Relaxed surfaces of YSiTe3 (R-3)

Miller indices refer to the conventional cell with roughly a = 7.4 Å, c = 21.0 Å. A slab's termination, or an adsorbate's site, needn't be the most stable one. Unless it was free, the lattice is the bulk crystal's, which may come from another functional.

A (0001) slab (4 Si, 12 Te and 4 Y atoms), relaxed in r2SCAN+rVV10:
20
Lattice="7.2693 0 0 -3.6346 6.2954 0 0 0 26.4929" pbc="T T F"
Te -1.193 2.074 7.687
Te 2.435 4.225 7.687
Te -1.241 6.292 7.687
Si 0 0 8.473
Y 3.635 2.098 9.607
Y 0 4.197 9.616
Si 0 0 10.775
Te 4.868 0.006 11.541
Te 1.205 2.076 11.541
Te 4.83 4.213 11.541
Te -1.205 2.12 14.952
Te 2.401 4.191 14.952
Te -1.196 6.279 14.952
Si 0 4.197 15.718
Y 0 0 16.877
Y 3.635 2.098 16.886
Si 0 4.197 18.02
Te 1.193 2.122 18.806
Te -2.393 4.201 18.806
Te 1.2 6.268 18.806

A (0001) slab (6 Si, 18 Te and 6 Y atoms), relaxed in r2SCAN+rVV10 with the first 10 atoms held:
30
Lattice="7.2693 0 0 -3.6346 6.2954 0 0 0 33.8305" pbc="T T F"
Te -1.207 2.125 14.988
Te 2.397 4.188 14.988
Te -1.191 6.278 14.988
Si 0 4.197 15.764
Y 0 0 16.906
Y 3.635 2.098 16.925
Si 0 4.197 18.067
Te 1.191 2.116 18.843
Te -2.397 4.206 18.843
Te 1.207 6.269 18.843
Te -1.194 2.076 7.724
Te 2.434 4.224 7.724
Te -1.24 6.291 7.724
Si 0 0 8.506
Y 3.635 2.098 9.645
Y 0 4.197 9.654
Si 0 0 10.808
Te 4.869 0.006 11.58
Te 1.205 2.076 11.58
Te 4.83 4.214 11.58
Te 2.429 0.023 22.251
Te 6.035 2.092 22.251
Te 2.44 4.18 22.251
Si 3.635 2.098 23.023
Y 0 0 24.186
Y 0 4.197 24.176
Si 3.635 2.098 25.325
Te 4.828 0.023 26.106
Te 1.24 2.102 26.106
Te 4.835 4.17 26.106
